Relaxed crystal structures

SrGe2Br6 (Pa-3), relaxed in HSE06:
{"group": "Pa-3", "cell": {"a": 11.623}, "sites": [["Sr", "4a", 0, 0, 0], ["Ge", "8c", 0.3518, 0.3518, 0.3518], ["Br", "24d", 0.1487, 0.3036, 0.4042]]}

Si2OBr6 (Pa-3), relaxed in HSE06:
{"group": "Pa-3", "cell": {"a": 12.082}, "sites": [["O", "4a", 0, 0, 0], ["Si", "8c", 0.0768, 0.0768, 0.0768], ["Br", "24d", 0.175, 0.1867, -0.0285]]}

Ti2OBr6 (Pa-3), relaxed in HSE06:
{"group": "Pa-3", "cell": {"a": 12.322}, "sites": [["O", "4a", 0, 0, 0], ["Ti", "8c", 0.0833, 0.0833, 0.0833], ["Br", "24d", 0.1856, 0.1975, -0.0265]]}

Zn2SiF6 (Pa-3), relaxed in HSE06:
{"group": "Pa-3", "cell": {"a": 8.135}, "sites": [["Si", "4a", 0, 0, 0], ["Zn", "8c", 0.4178, 0.4178, 0.4178], ["F", "24d", 0.1632, 0.3893, 0.4333]]}

SrGa2H6 (Pa-3), relaxed in HSE06:
{"group": "Pa-3", "cell": {"a": 7.781}, "sites": [["Sr", "4a", 0, 0, 0], ["Ga", "8c", 0.4102, 0.4102, 0.4102], ["H", "24d", 0.2757, 0.2859, 0.5089]]}

K2SrAs6 (Pa-3), relaxed in HSE06:
{"group": "Pa-3", "cell": {"a": 10.295}, "sites": [["Sr", "4a", 0, 0, 0], ["K", "8c", 0.3623, 0.3623, 0.3623], ["As", "24d", 0.6931, 0.4226, 0.3998]]}

K2BaAs6 (Pa-3), relaxed in HSE06:
{"group": "Pa-3", "cell": {"a": 10.414}, "sites": [["Ba", "4a", 0, 0, 0], ["K", "8c", 0.3664, 0.3664, 0.3664], ["As", "24d", 0.6818, 0.4635, 0.367]]}

BaS2O6 (Pa-3), relaxed in HSE06:
{"group": "Pa-3", "cell": {"a": 8.263}, "sites": [["Ba", "4a", 0, 0, 0], ["S", "8c", 0.4251, 0.4251, 0.4251], ["O", "24d", 0.3494, 0.3113, 0.5356]]}

MgGe2Br6 (Pa-3), relaxed in HSE06:
{"group": "Pa-3", "cell": {"a": 10.791}, "sites": [["Mg", "4a", 0, 0, 0], ["Ge", "8c", 0.364, 0.364, 0.364], ["Br", "24d", 0.1424, 0.3137, 0.415]]}

CaBr2 (Pnnm), relaxed in HSE06:
{"group": "Pnnm", "cell": {"a": 6.66, "b": 6.945, "c": 4.377}, "sites": [["Ca", "2a", 0, 0, 0], ["Br", "4g", 0.2737, 0.3309, 0]]}
